Relaxed point defects in CdCa3O8 (P2)

Each is one defect in a periodic cell, named by the atoms that it adds and removes. Nearby atoms may have rearranged, and its site needn't be the most stable one. Unless it was free, the lattice is the bulk crystal's, which may come from another functional.

One interstitial Cd atom (Ca18Cd7O48, charge -2), loosely relaxed in r2SCAN:
73
Lattice="6.7235 -7.2718 0.0518 3.2364 7.2718 -6.1391 3.4871 7.2718 6.191" pbc="T T T"
O 7.794 2.345 -5.164
O 10.536 1.411 -4.089
O 7.141 3.116 -4.059
O 3.788 4.945 -4.073
O 7.121 6.732 -4.054
Ca 8.434 1.254 -3.142
Ca 4.934 2.997 -3.142
Ca 8.363 -2.334 -3.042
Ca 8.272 4.946 -3.025
Ca 4.957 6.747 -3.039
Ca 5.04 10.446 -3.024
O 6.209 1.069 -2.394
O 6.244 -2.472 -2.192
O 6.152 8.563 -2.236
O 6.149 4.915 -2.091
O 9.539 -0.552 -2.03
O 9.452 3.1 -2.025
O 2.822 3.186 -2.018
O 9.369 6.817 -2.002
O 5.56 0.153 -1.387
O 5.752 3.788 -1.185
O 5.514 -2.867 -0.955
O 5.541 7.937 -1.024
O 8.856 -1.258 -0.896
O 9.041 2.157 -0.932
O 2.217 2.382 -0.896
O 8.86 5.944 -0.899
O 8.831 9.565 -0.876
O 5.378 11.22 -0.888
Cd 6.944 1.925 -0.442
Cd 6.779 6.235 -0.147
Ca 3.31 -3.109 -0.033
Ca 3.478 0.527 -0.04
Cd 6.672 -1.14 0.07
Ca 10.044 4.063 0.117
Ca 3.306 4.187 0.061
Ca 10.055 7.8 0.059
Cd 6.699 9.705 0.053
Cd 6.708 13.502 0.111
Cd 6.751 -4.561 0.204
Ca 3.535 7.544 0.336
O 5.122 1.799 0.67
O 4.909 5.685 0.711
O 4.548 -1.355 1.012
O 1.289 0.511 1.035
O 11.307 5.863 0.979
O 7.899 11.379 1.037
O 7.876 -2.872 1.08
O 7.902 0.495 1.101
O 7.893 7.929 1.052
O 4.575 9.545 1.056
Cd 5.789 3.706 1.252
O 8.124 4.708 1.315
O 10.711 6.736 2.04
O 7.389 1.327 2.242
O 10.656 3.117 2.168
O 7.2 -2.355 2.305
O 3.787 3.456 2.277
O 7.173 8.472 2.251
O 7.213 4.692 2.52
O 3.593 7.102 2.533
Ca 8.416 6.543 2.9
Ca 5.025 1.428 2.973
Ca 8.317 -0.52 3.243
Ca 4.661 5.334 3.203
Ca 8.543 3.019 3.254
Ca 4.99 8.618 3.259
O 6.29 3.061 4.175
O 6.221 6.805 4.193
O 2.676 5.094 4.478
O 9.695 1.615 4.653
O 8.897 0.536 5.27
O 5.602 5.977 5.287

One interstitial Cd atom (Ca18Cd7O48, charge -4), loosely relaxed in r2SCAN:
73
Lattice="6.7235 -7.2718 0.0518 3.2364 7.2718 -6.1391 3.4871 7.2718 6.191" pbc="T T T"
O 7.779 2.192 -5.222
O 4.476 4.323 -5.14
O 4.409 7.794 -5.089
O 6.601 5.945 -4.376
O 7.335 3.242 -4.241
O 7.167 -0.559 -3.958
O 3.792 5.065 -4.02
O 10.468 1.232 -3.898
Ca 5.148 3.085 -3.153
Ca 8.386 -2.355 -3.07
Ca 8.261 1.381 -3.059
Ca 5.006 6.783 -2.987
Ca 5.156 -0.586 -2.657
Ca 8.368 5.254 -2.736
O 2.978 3.222 -2.298
O 6.222 -2.694 -2.219
O 9.561 3.313 -2.16
O 6.137 4.892 -2.165
O 6.242 1.388 -2.084
O 9.496 -0.494 -2.047
O 9.559 7.284 -2.036
O 5.839 8.955 -1.785
O 3.017 2.033 -1.432
O 5.472 -3.502 -1.195
O 9.076 2.39 -1.094
O 9.02 -1.432 -0.975
O 5.672 4.274 -0.896
O 5.559 7.738 -0.93
O 5.507 11.802 -0.941
O 8.716 5.781 -0.561
O 8.789 9.766 -0.634
O 5.109 -0.87 -0.341
Cd 6.905 2.441 -0.293
Ca 3.522 3.968 -0.131
Cd 6.627 -5.097 -0.011
Ca 3.555 -2.841 -0.003
Cd 7.011 -2.078 -0.05
Ca 10.092 0.507 0.006
Ca 3.332 0.476 0.105
Ca 9.982 4.165 0.108
Ca 9.889 7.676 0.143
Cd 6.602 10.029 0.094
Cd 6.737 13.383 0.12
Cd 6.779 6.053 0.259
O 8.201 -3.797 0.511
O 4.601 5.898 0.932
O 4.557 9.586 0.95
O 8.211 1.028 1.013
O 4.734 2.296 1.077
O 11.292 5.976 1.09
Cd 6.209 0.164 1.199
O 7.844 3.854 1.225
O 7.949 7.628 1.44
O 7.264 8.853 1.904
O 3.996 6.758 2.005
O 7.012 -1.889 2.139
O 3.936 3.138 2.062
O 10.679 3.089 2.137
O 7.281 4.799 2.247
O 4.008 -0.122 2.307
Ca 8.241 -3.967 2.754
Ca 8.545 -0.541 3.046
Ca 8.378 2.765 3.032
Ca 5.25 8.57 2.996
O 6.89 1.024 3.143
Ca 5.094 4.975 3.072
Ca 4.752 1.606 3.533
O 2.891 4.794 3.865
O 6.306 6.696 3.999
O 9.847 1.136 4.063
O 6.068 3.323 4.361
O 9.072 0.396 5.141
O 5.578 6.091 5.162

One interstitial Cd atom (Ca18Cd7O48, charge +1, atomic moments summing to 0.7 μB), loosely relaxed in r2SCAN:
73
Lattice="6.7235 -7.2718 0.0518 3.2364 7.2718 -6.1391 3.4871 7.2718 6.191" pbc="T T T"
O 7.775 2.326 -5.115
O 4.437 7.774 -5.105
O 7.181 -0.522 -4.066
O 10.514 1.308 -3.967
O 7.126 3.104 -4.007
O 3.776 4.92 -4.001
Ca 8.379 1.264 -3.098
Ca 4.916 3.029 -3.094
Ca 4.969 6.729 -3.058
Ca 8.309 -2.367 -3.032
Ca 8.311 4.943 -3.03
Ca 4.958 10.378 -3.014
O 6.151 1.171 -2.178
O 6.21 8.569 -2.189
O 6.173 -2.43 -2.052
O 9.501 3.149 -2.059
O 9.506 -0.549 -2.019
O 2.698 3.099 -2.016
O 6.219 5.106 -1.97
O 9.566 6.804 -2.045
O 5.15 4.382 -1.248
O 5.504 0.389 -1.037
O 9.153 2.189 -0.991
O 8.94 5.991 -0.966
O 5.501 7.964 -1.027
O 5.523 -3.197 -0.932
O 8.816 -1.286 -0.915
O 2.069 2.287 -0.92
O 8.842 9.609 -0.91
O 5.413 11.368 -0.922
Cd 7.103 1.857 -0.255
Cd 6.898 6.5 -0.158
Cd 6.676 -1.317 0.047
Ca 3.355 0.521 0.04
Ca 3.15 4.169 -0.005
Cd 6.681 9.799 0.035
Cd 6.706 -4.867 0.103
Ca 3.342 -3.146 0.056
Ca 10.18 0.406 0.074
Ca 10.026 4.133 0.095
Ca 10.085 7.8 0.079
Cd 6.687 13.385 0.13
Cd 6.024 3.93 0.759
O 4.703 5.889 0.946
O 4.577 -1.348 0.989
O 11.281 5.918 1.038
O 4.566 9.544 1.029
O 7.818 -3.096 1.082
O 7.978 0.333 1.113
O 4.391 2.38 1.079
O 7.94 8.152 1.063
O 7.887 11.409 1.069
O 8.122 5.139 1.293
O 3.968 -0.501 2.07
O 10.584 3.082 2.125
O 4.019 6.616 2.08
O 7.352 1.214 2.173
O 3.854 3.26 2.174
O 7.251 -2.366 2.26
O 7.212 8.44 2.326
O 7.23 4.723 2.438
Ca 5.139 1.322 3.087
Ca 8.446 6.62 3.101
Ca 5.072 8.555 3.147
Ca 8.477 -0.597 3.194
Ca 8.531 2.976 3.257
Ca 5.024 4.979 3.399
O 9.699 1.159 4.1
O 6.308 3.092 4.139
O 2.895 4.956 4.237
O 6.219 6.762 4.252
O 9.023 0.582 5.298
O 5.611 5.965 5.376

One interstitial Cd atom (Ca18Cd7O48, charge -1, atomic moments summing to 0.9 μB), loosely relaxed in r2SCAN:
73
Lattice="6.7235 -7.2718 0.0518 3.2364 7.2718 -6.1391 3.4871 7.2718 6.191" pbc="T T T"
O 7.789 2.336 -5.155
O 10.52 1.404 -4.064
O 7.153 3.119 -4.043
O 3.79 4.941 -4.048
Ca 8.411 1.263 -3.132
Ca 4.949 3.024 -3.098
Ca 4.976 6.76 -3.064
Ca 8.338 -2.342 -3.043
Ca 8.308 4.953 -3.019
Ca 5.012 10.425 -3.031
O 6.198 1.088 -2.346
O 6.215 -2.458 -2.178
O 6.176 8.565 -2.247
O 9.549 -0.542 -2.029
O 9.453 3.112 -2.016
O 2.796 3.174 -2.011
O 6.163 4.958 -2.043
O 9.454 6.818 -2.022
O 5.945 12.377 -1.612
O 5.53 0.167 -1.361
O 5.705 3.866 -1.117
O 5.524 -2.989 -0.965
O 5.539 7.955 -1.042
O 8.819 -1.252 -0.927
O 9.021 2.188 -0.924
O 2.193 2.362 -0.896
O 8.884 5.976 -0.924
O 8.827 9.603 -0.895
O 5.38 11.218 -0.889
Cd 6.944 1.936 -0.4
Cd 6.787 6.281 -0.157
Ca 3.334 -3.111 0.014
Ca 3.492 0.541 -0.015
Cd 6.73 -4.691 0.097
Cd 6.657 -1.164 0.056
Ca 10.039 4.093 0.114
Ca 3.194 4.222 0.088
Ca 10.046 7.805 0.057
Cd 6.7 9.716 0.06
Ca 10.194 0.365 0.212
Cd 6.705 13.499 0.195
O 5.151 1.791 0.712
O 4.826 5.804 0.695
O 4.571 -1.361 1.018
O 1.283 0.546 1.026
O 11.292 5.882 0.997
O 7.887 7.937 1.048
O 7.789 -2.922 1.054
O 7.938 0.47 1.108
O 4.559 9.532 1.051
O 7.906 11.367 1.071
Cd 5.701 3.764 1.219
O 8.072 4.768 1.253
O 3.91 -0.542 2.087
O 10.686 6.74 2.064
O 7.434 1.303 2.248
O 10.631 3.091 2.168
O 7.255 -2.328 2.314
O 3.752 3.492 2.255
O 7.203 8.488 2.26
O 3.775 6.89 2.356
O 7.172 4.727 2.462
Ca 8.416 6.554 2.912
Ca 5.071 1.4 2.98
Ca 8.418 -0.508 3.242
Ca 8.508 3.047 3.247
Ca 5.067 8.575 3.199
Ca 4.74 5.125 3.439
O 6.236 3.149 4.16
O 6.217 6.769 4.242
O 9.709 1.44 4.395
O 8.924 0.557 5.3
O 5.619 5.997 5.387

One interstitial Cd atom (Ca18Cd7O48, charge -5, atomic moments summing to 0.9 μB), loosely relaxed in r2SCAN:
73
Lattice="6.7235 -7.2718 0.0518 3.2364 7.2718 -6.1391 3.4871 7.2718 6.191" pbc="T T T"
O 7.75 2.175 -5.225
O 4.475 4.309 -5.145
O 4.43 7.806 -5.081
O 6.565 5.937 -4.406
O 7.319 3.232 -4.242
O 3.791 5.076 -4.041
O 7.152 -0.553 -3.943
O 10.459 1.247 -3.905
Ca 8.403 -2.351 -3.058
Ca 8.257 1.385 -3.052
Ca 5.123 3.083 -3.123
Ca 5.011 6.797 -2.986
Ca 8.374 5.284 -2.725
Ca 5.157 -0.623 -2.639
O 2.965 3.242 -2.262
O 6.237 -2.728 -2.227
O 6.139 4.903 -2.199
O 6.245 1.362 -2.121
O 9.537 3.309 -2.136
O 9.497 -0.493 -2.04
O 9.521 7.309 -2.038
O 5.874 8.9 -1.825
O 3.09 2.014 -1.469
O 5.477 -3.535 -1.211
O 9.051 2.387 -1.067
O 9.053 -1.449 -0.963
O 5.661 4.317 -0.924
O 5.558 7.732 -0.916
O 5.465 11.799 -0.848
O 8.784 9.773 -0.704
O 8.711 5.779 -0.546
O 5.114 -0.959 -0.356
Cd 6.863 2.45 -0.292
Cd 7.037 -2.101 -0.061
Cd 6.605 -5.106 0.005
Ca 3.557 -2.856 -0.013
Ca 10.101 0.496 0.011
Ca 3.599 3.852 -0.006
Cd 6.617 10.014 0.024
Ca 3.392 0.47 0.113
Ca 9.965 4.156 0.135
Ca 9.845 7.68 0.131
Cd 6.738 13.407 0.133
Cd 6.77 6.054 0.263
O 8.208 -3.826 0.478
O 4.956 2.055 0.889
O 4.611 5.919 0.941
O 4.572 9.581 0.943
Cd 6.227 0.158 1.15
O 8.257 1.016 1.055
O 11.276 5.992 1.099
O 7.842 3.867 1.239
O 7.922 7.614 1.488
O 7.271 8.892 1.845
O 4.011 6.775 2.021
O 7.018 -1.893 2.146
O 10.697 3.087 2.133
O 4.012 -0.175 2.326
O 3.717 3.371 2.262
O 7.281 4.814 2.264
Ca 8.225 -3.921 2.753
Ca 8.539 -0.495 3.015
Ca 8.372 2.748 3.024
Ca 5.279 8.586 2.994
O 6.883 1.017 3.15
Ca 5.06 4.994 3.096
Ca 4.746 1.712 3.326
O 2.797 4.911 3.974
O 6.303 6.712 4.024
O 9.866 1.13 4.06
O 6.108 3.337 4.318
O 9.071 0.409 5.137
O 5.576 6.086 5.177

One interstitial O atom (Ca18Cd6O49, charge -2), loosely relaxed in r2SCAN:
73
Lattice="6.7235 -7.2718 0.0518 3.2364 7.2718 -6.1391 3.4871 7.2718 6.191" pbc="T T T"
O 7.736 2.234 -5.124
O 3.817 4.881 -4.206
O 10.573 1.284 -4.051
O 7.152 3.098 -4.041
Ca 5.037 6.73 -3.156
Ca 8.322 -2.345 -3.065
Ca 8.365 1.26 -3.037
Ca 4.946 3.11 -3.044
Ca 8.34 4.902 -3.043
Ca 4.992 10.29 -3.015
O 9.615 -0.548 -2.617
O 6.189 1.349 -2.075
O 6.16 4.928 -2.147
O 6.207 8.491 -2.096
O 9.517 3.086 -2.013
O 2.798 3.191 -2.014
O 9.508 6.685 -2.002
O 6.277 -2.275 -1.816
O 9.057 -1.029 -1.324
O 5.464 -3.291 -1.087
O 5.447 4.261 -1.001
O 5.465 7.773 -0.998
O 5.61 0.583 -0.913
O 8.848 2.292 -0.927
O 2.174 2.364 -0.925
O 8.822 5.92 -0.903
O 8.854 9.498 -0.901
O 5.491 11.314 -0.903
Cd 6.648 -4.901 0.019
Ca 3.4 -3.163 0.017
Ca 3.424 0.581 0.034
Cd 6.679 2.64 -0.038
Cd 6.695 6.129 0.022
Cd 6.879 -1.086 0.146
Ca 10.014 4.086 0.094
Ca 3.145 4.408 0.113
Ca 10.039 7.721 0.06
Cd 6.701 9.63 0.054
Cd 6.717 13.342 0.072
Ca 9.98 0.476 0.218
O 4.648 -1.333 0.933
O 1.248 0.499 0.928
O 8.758 -1.102 1.013
O 4.603 2.397 1.023
O 11.233 5.908 1.03
O 7.973 11.206 1.015
O 7.775 -3.423 1.149
O 7.848 4.437 1.069
O 4.73 5.969 1.092
O 7.858 7.812 1.111
O 4.56 9.589 1.061
O 8.062 1.555 1.269
O 3.998 -0.535 2.026
O 3.932 3.167 2.123
O 10.571 6.717 2.107
O 10.623 3.123 2.195
O 4.21 6.794 2.226
O 7.141 -2.668 2.253
O 7.2 0.996 2.332
O 7.281 8.505 2.311
O 7.362 4.863 2.416
Ca 8.521 -0.727 3.099
Ca 5.119 1.306 3.1
Ca 8.406 2.902 3.093
Ca 5.159 4.938 3.184
Ca 8.509 6.708 3.241
Ca 5.138 8.612 3.203
O 9.672 1.149 4.104
O 6.242 3.098 4.19
O 2.99 4.84 4.194
O 6.337 6.762 4.265
O 9.001 0.478 5.271
O 5.67 5.932 5.324

One interstitial O atom (Ca18Cd6O49, charge -4), loosely relaxed in r2SCAN:
73
Lattice="6.7235 -7.2718 0.0518 3.2364 7.2718 -6.1391 3.4871 7.2718 6.191" pbc="T T T"
O 7.718 2.27 -5.033
O 10.52 1.198 -4.18
O 3.816 4.856 -4.063
O 7.083 3.133 -3.976
O 6.876 -0.296 -3.675
Ca 8.206 -2.066 -3.346
Ca 5.011 6.663 -3.174
Ca 4.984 10.153 -3.172
Ca 4.901 3.138 -2.97
Ca 8.362 4.896 -3.034
Ca 8.154 1.286 -2.905
O 9.626 -0.402 -2.525
O 6.234 8.365 -2.248
O 9.53 3.069 -2.053
O 6.197 4.93 -2.142
O 2.736 3.237 -1.976
O 9.523 6.663 -1.979
O 6.205 -2.358 -1.825
O 6.04 1.576 -1.673
O 9.024 -1.022 -1.318
O 5.581 10.992 -1.195
O 5.414 -3.357 -1.042
O 5.407 4.44 -0.963
O 5.531 7.823 -1.039
O 8.868 2.34 -0.915
O 2.167 2.357 -0.887
O 8.824 5.918 -0.88
O 8.896 9.447 -0.863
O 5.55 0.44 -0.842
Ca 3.373 -3.23 0.039
Ca 3.44 0.551 0.048
Cd 6.699 2.803 0.045
Ca 10.219 4.096 -0.02
Cd 6.718 6.188 0.035
Cd 6.775 13.298 -0.036
Cd 6.614 -4.933 0.053
Cd 6.908 -1.122 0.072
Ca 3.097 4.452 0.075
Cd 6.752 9.62 0.063
Ca 9.946 0.491 0.208
Ca 10.201 7.503 0.339
O 11.528 5.707 0.59
O 4.667 -1.415 0.923
O 1.327 0.38 0.917
O 4.662 2.331 1.026
O 4.594 9.561 1.036
O 7.732 -3.382 1.085
O 8.746 -1.086 1.06
O 7.914 4.495 1.076
O 4.716 6.01 1.073
O 7.828 7.851 1.134
O 7.941 11.28 1.064
O 8.057 1.592 1.275
O 4.041 -0.578 2.008
O 3.935 3.162 2.04
O 10.658 3.157 2.128
O 4.208 6.82 2.226
O 7.16 -2.689 2.263
O 7.23 1.018 2.353
O 7.293 4.842 2.391
O 7.295 8.535 2.361
Ca 5.161 1.272 3.135
Ca 8.447 2.959 3.084
Ca 8.51 -0.734 3.157
Ca 5.125 4.935 3.152
Ca 5.136 8.691 3.187
Ca 8.438 6.685 3.301
O 9.697 1.214 3.968
O 3.007 4.742 4.097
O 6.197 3.086 4.196
O 6.256 6.784 4.279
O 9.085 0.606 5.198
O 5.675 5.868 5.31

One interstitial O atom (Ca18Cd6O49, charge -1, atomic moments summing to 0.9 μB), loosely relaxed in r2SCAN:
73
Lattice="6.7235 -7.2718 0.0518 3.2364 7.2718 -6.1391 3.4871 7.2718 6.191" pbc="T T T"
O 7.748 2.272 -5.146
O 10.582 1.433 -4.212
O 3.817 4.883 -4.189
O 7.155 3.122 -4.058
Ca 8.336 -2.335 -3.077
Ca 8.378 1.302 -3.08
Ca 4.948 3.103 -3.055
Ca 5.058 6.71 -3.141
Ca 8.299 4.924 -3.007
Ca 5.039 10.279 -2.956
O 9.639 -0.498 -2.61
O 6.207 1.342 -2.114
O 6.152 4.917 -2.127
O 6.192 8.465 -2.089
O 9.524 3.074 -1.996
O 2.766 3.172 -1.99
O 9.494 6.683 -1.963
O 6.295 -2.24 -1.814
O 9.106 -1.023 -1.326
O 5.476 -3.277 -1.127
O 5.467 4.23 -0.985
O 5.481 7.76 -0.968
O 5.59 0.633 -0.941
O 8.86 2.266 -0.921
O 2.126 2.379 -0.884
O 8.819 5.912 -0.863
O 8.846 9.512 -0.903
O 5.506 11.321 -0.886
Cd 6.642 -4.824 -0.004
Ca 3.406 -3.144 0
Cd 6.84 -0.968 0.049
Ca 3.411 0.566 0.027
Cd 6.702 2.603 -0.04
Ca 10.035 4.084 0.099
Ca 3.264 4.327 0.077
Cd 6.709 6.108 0.055
Ca 10.05 7.739 0.068
Cd 6.702 9.632 0.077
Cd 6.717 13.341 0.087
Ca 10.01 0.44 0.211
O 4.689 -1.33 0.927
O 8.692 -1.272 0.992
O 1.279 0.447 0.962
O 4.601 2.388 1.015
O 11.246 5.918 1.033
O 7.979 11.236 1.015
O 7.836 4.346 1.083
O 4.7 5.959 1.093
O 7.867 7.798 1.12
O 4.55 9.568 1.056
O 7.741 -3.193 1.223
O 8.074 1.405 1.248
O 4.009 -0.545 2.012
O 3.917 3.151 2.113
O 10.592 6.733 2.112
O 10.622 3.113 2.189
O 4.127 6.778 2.207
O 7.162 0.938 2.312
O 7.26 8.514 2.292
O 7.144 -2.671 2.397
O 7.348 4.867 2.398
Ca 8.388 2.886 3.047
Ca 8.511 -0.714 3.147
Ca 5.098 1.295 3.12
Ca 5.143 4.932 3.191
Ca 8.503 6.711 3.216
Ca 5.115 8.598 3.195
O 9.656 1.167 4.1
O 6.249 3.091 4.179
O 2.985 4.846 4.199
O 6.318 6.769 4.25
O 9.014 0.483 5.274
O 5.666 5.934 5.315

Ca in place of one Cd atom (Ca19Cd5O48, charge -2), loosely relaxed in r2SCAN:
72
Lattice="6.7235 -7.2718 0.0518 3.2364 7.2718 -6.1391 3.4871 7.2718 6.191" pbc="T T T"
O 7.795 2.312 -5.115
O 4.432 7.78 -5.117
O 7.221 -0.577 -4.081
O 7.141 3.136 -4.052
O 10.488 1.308 -3.991
O 3.807 4.917 -3.98
Ca 4.955 2.993 -3.183
Ca 4.99 10.413 -3.06
Ca 8.367 -2.363 -3.013
Ca 8.36 1.266 -2.982
Ca 8.337 4.931 -3.02
Ca 4.97 6.737 -2.978
O 6.18 1.153 -2.217
O 6.176 8.602 -2.245
O 6.199 -2.36 -2.1
O 2.794 3.082 -2.073
O 6.196 4.853 -2.1
O 9.521 -0.551 -1.959
O 9.492 3.097 -2.009
O 9.467 6.769 -1.957
O 5.603 3.799 -1.232
O 5.574 0.533 -0.995
O 5.638 7.949 -1.004
O 5.474 11.285 -0.953
O 5.542 -2.967 -0.892
O 8.852 -1.352 -0.881
O 8.917 2.243 -0.901
O 2.155 2.319 -0.948
O 8.897 5.904 -0.873
O 8.844 9.571 -0.85
Ca 3.509 4.133 -0.073
Cd 6.786 6.062 -0.056
Ca 3.343 -3.112 -0.002
Ca 3.37 0.514 0.016
Cd 6.779 2.415 0.045
Cd 6.759 13.339 -0.017
Ca 6.732 -4.836 0.126
Cd 6.74 -1.17 0.091
Ca 10.077 4.057 0.093
Ca 10.082 7.762 0.113
Cd 6.69 9.688 0.099
Ca 3.518 7.517 0.293
O 4.832 5.725 0.56
O 4.567 -1.31 1.02
O 4.613 2.273 0.982
O 11.343 5.874 1.014
O 7.865 11.479 1.013
O 7.968 -3.083 1.074
O 7.867 0.583 1.059
O 7.908 4.158 1.085
O 7.978 7.737 1.1
O 4.538 9.571 1.076
O 3.939 3.112 2.032
O 3.919 -0.503 2.116
O 7.186 8.506 2.12
O 7.261 -2.325 2.176
O 7.269 1.298 2.245
O 10.607 3.126 2.2
O 7.271 4.877 2.236
O 3.699 6.949 2.482
Ca 4.977 5.171 2.8
Ca 5.103 1.359 3.121
Ca 8.434 6.677 3.141
Ca 8.45 -0.471 3.247
Ca 8.419 3.14 3.185
Ca 4.963 8.549 3.21
O 6.296 6.76 4.144
O 6.224 3.133 4.189
O 2.898 4.928 4.18
O 9.512 1.528 4.398
O 5.657 5.968 5.241
O 8.992 0.54 5.379

Ca in place of one Cd atom (Ca19Cd5O48, charge -4), loosely relaxed in r2SCAN:
72
Lattice="6.7235 -7.2718 0.0518 3.2364 7.2718 -6.1391 3.4871 7.2718 6.191" pbc="T T T"
O 7.831 2.319 -5.107
O 10.52 1.326 -4.09
O 3.711 4.909 -4.106
O 7.171 -0.435 -3.985
O 7.18 3.165 -4.044
Ca 4.939 6.698 -3.197
Ca 4.928 3.043 -3.072
O 10.325 4.742 -3.07
Ca 8.16 -2.312 -2.972
Ca 8.439 1.496 -2.857
Ca 8.19 5.059 -2.919
O 9.787 3.572 -2.265
O 6.196 1.309 -2.231
O 2.787 3.172 -2.167
O 6.065 4.853 -2.214
O 6.179 8.542 -2.178
O 9.573 -0.464 -2.138
O 9.349 6.935 -1.856
O 6.085 -2.071 -1.628
O 5.624 7.499 -1.261
O 2.261 2.161 -1.2
O 5.426 -3.254 -1.005
O 8.993 -1.299 -1.033
O 5.563 0.714 -1.013
O 5.542 4.154 -1.007
O 5.663 11.658 -0.975
O 8.857 9.608 -0.853
O 8.83 5.978 -0.817
O 8.743 2.118 -0.672
Ca 6.823 -4.87 -0.064
Ca 3.426 0.501 -0.082
Ca 3.359 4.119 -0.089
Cd 6.729 9.725 -0.095
Ca 3.403 -3.133 0.043
Ca 10.118 0.487 0.009
Cd 6.772 2.39 0.076
Cd 6.721 6.087 0.084
Cd 6.689 13.34 0.138
Ca 10.139 3.819 0.184
Ca 10.053 7.792 0.188
Cd 6.933 -1.431 0.279
O 4.801 9.339 0.562
O 8.062 -3.225 0.756
O 1.232 0.537 0.915
O 4.601 2.305 0.934
O 4.653 -1.311 0.994
O 4.611 5.908 0.973
O 7.787 4.25 1.07
O 11.24 5.987 1.098
O 7.879 7.83 1.118
O 7.966 11.345 1.09
O 7.953 0.182 1.369
O 3.925 -0.476 2.015
O 4.04 3.153 2.037
O 3.975 6.75 2.051
O 7.209 1.198 2.163
O 7.321 4.964 2.312
O 7.233 8.472 2.301
O 10.356 3.38 2.488
Ca 1.839 3.141 2.824
Ca 4.941 8.849 2.764
Ca 5.085 1.342 3.095
Ca 8.392 3.052 3.126
Ca 5.148 5.019 3.095
Ca 8.498 6.749 3.21
Ca 8.377 -0.677 3.395
O 3.057 4.875 3.9
O 9.594 1.23 4.159
O 6.213 3.139 4.168
O 6.308 6.649 4.22
O 8.994 0.476 5.315
O 5.627 5.895 5.333

Ca in place of one Cd atom (Ca19Cd5O48, charge -1, atomic moments summing to 0.9 μB), loosely relaxed in r2SCAN:
72
Lattice="6.7235 -7.2718 0.0518 3.2364 7.2718 -6.1391 3.4871 7.2718 6.191" pbc="T T T"
O 7.79 2.316 -5.117
O 4.431 7.766 -5.114
O 7.205 -0.557 -4.069
O 10.495 1.291 -3.981
O 7.141 3.124 -4.039
O 3.804 4.92 -3.966
Ca 4.975 3.055 -3.109
Ca 4.987 10.395 -3.056
Ca 8.352 -2.353 -3.015
Ca 8.347 1.272 -3
Ca 8.33 4.925 -3.011
Ca 4.981 6.739 -3.007
O 6.175 1.216 -2.164
O 6.164 8.578 -2.205
O 6.188 -2.349 -2.08
O 2.805 3.094 -2.066
O 9.53 -0.538 -1.965
O 9.499 3.093 -2.001
O 6.184 4.913 -2.043
O 9.493 6.752 -1.976
O 5.557 3.935 -1.098
O 5.564 0.535 -0.973
O 2.166 2.309 -0.96
O 5.599 7.916 -0.981
O 5.488 11.325 -0.959
O 5.52 -3.046 -0.925
O 8.854 -1.339 -0.891
O 8.901 2.257 -0.897
O 8.887 5.917 -0.886
O 8.845 9.567 -0.866
Ca 3.34 -3.121 0.018
Ca 3.378 0.5 0.022
Cd 6.753 2.418 0.048
Ca 3.423 4.144 -0.005
Cd 6.747 6.077 0.004
Cd 6.737 13.333 0.019
Ca 6.726 -4.872 0.085
Cd 6.728 -1.185 0.068
Ca 10.066 4.09 0.096
Ca 10.084 7.763 0.095
Cd 6.702 9.703 0.076
Ca 10.16 0.383 0.203
O 4.755 5.794 0.731
O 4.572 -1.33 1.011
O 4.595 2.282 0.991
O 11.321 5.894 1.027
O 4.55 9.587 1.045
O 7.872 11.479 1.033
O 7.935 -3.094 1.07
O 7.872 0.564 1.056
O 7.887 4.172 1.071
O 7.96 7.726 1.09
O 3.929 -0.521 2.106
O 3.932 3.102 2.061
O 7.245 8.554 2.12
O 7.263 -2.324 2.182
O 7.275 1.295 2.232
O 10.624 3.118 2.188
O 7.284 4.886 2.244
O 3.797 6.871 2.315
Ca 5.045 5.037 2.984
Ca 5.097 1.321 3.122
Ca 8.461 6.704 3.143
Ca 5.062 8.539 3.138
Ca 8.458 -0.507 3.182
Ca 8.444 3.121 3.175
O 2.912 4.924 4.142
O 6.312 6.755 4.147
O 9.606 1.396 4.239
O 6.229 3.126 4.176
O 5.648 5.958 5.228
O 9.004 0.523 5.286

Ca in place of one Cd atom (Ca19Cd5O48, charge -3, atomic moments summing to 0.9 μB), loosely relaxed in r2SCAN:
72
Lattice="6.7235 -7.2718 0.0518 3.2364 7.2718 -6.1391 3.4871 7.2718 6.191" pbc="T T T"
O 7.816 2.341 -5.09
O 10.52 1.339 -4.077
O 3.766 4.94 -4.081
O 7.173 -0.464 -3.998
O 7.153 3.16 -4.018
Ca 8.261 -2.339 -3.051
Ca 4.951 6.763 -3.125
Ca 4.958 3.082 -3.048
O 10.352 4.751 -2.986
Ca 8.204 5.057 -2.951
Ca 8.417 1.473 -2.853
O 9.79 3.543 -2.287
O 6.174 8.593 -2.151
O 9.573 -0.461 -2.126
O 6.16 1.276 -2.135
O 2.802 3.139 -2.15
O 6.084 4.924 -2.147
O 6.137 -2.271 -1.899
O 9.347 6.939 -1.856
O 8.959 -1.304 -1.05
O 2.249 2.185 -1.14
O 5.576 7.661 -1.131
O 5.423 -3.235 -1.008
O 5.621 0.515 -0.951
O 5.529 4.164 -0.986
O 8.857 9.621 -0.872
O 5.663 11.604 -0.937
O 8.824 5.978 -0.827
O 8.723 2.124 -0.674
Ca 3.419 0.492 -0.067
Ca 3.332 4.133 -0.078
Ca 6.808 -4.852 -0.017
Ca 3.376 -3.135 0.034
Ca 10.074 3.902 0.03
Cd 6.714 9.726 -0.04
Cd 6.866 -1.401 0.127
Ca 10.011 0.492 0.081
Cd 6.757 2.389 0.081
Cd 6.707 6.079 0.064
Cd 6.705 13.344 0.123
Ca 10.059 7.805 0.171
O 4.736 9.388 0.714
O 8.011 -3.15 0.761
O 1.232 0.537 0.938
O 4.611 2.288 0.916
O 4.623 -1.326 0.995
O 4.591 5.926 0.972
O 7.825 4.243 1.07
O 11.24 5.975 1.072
O 7.868 7.834 1.083
O 7.956 11.357 1.086
O 7.898 0.168 1.352
O 3.92 -0.472 2.023
O 4.043 3.141 2.007
O 3.946 6.726 2.075
O 7.242 1.227 2.175
O 10.49 3.243 2.318
O 7.306 4.965 2.285
O 7.271 8.514 2.274
Ca 1.845 3.165 2.801
Ca 5.025 8.672 2.925
Ca 5.099 1.344 3.099
Ca 8.452 3.081 3.106
Ca 5.141 4.983 3.089
Ca 8.503 6.737 3.179
Ca 8.39 -0.668 3.371
O 3.061 4.858 3.954
O 6.243 3.136 4.149
O 9.627 1.243 4.16
O 6.273 6.714 4.158
O 9.008 0.498 5.306
O 5.631 5.926 5.274
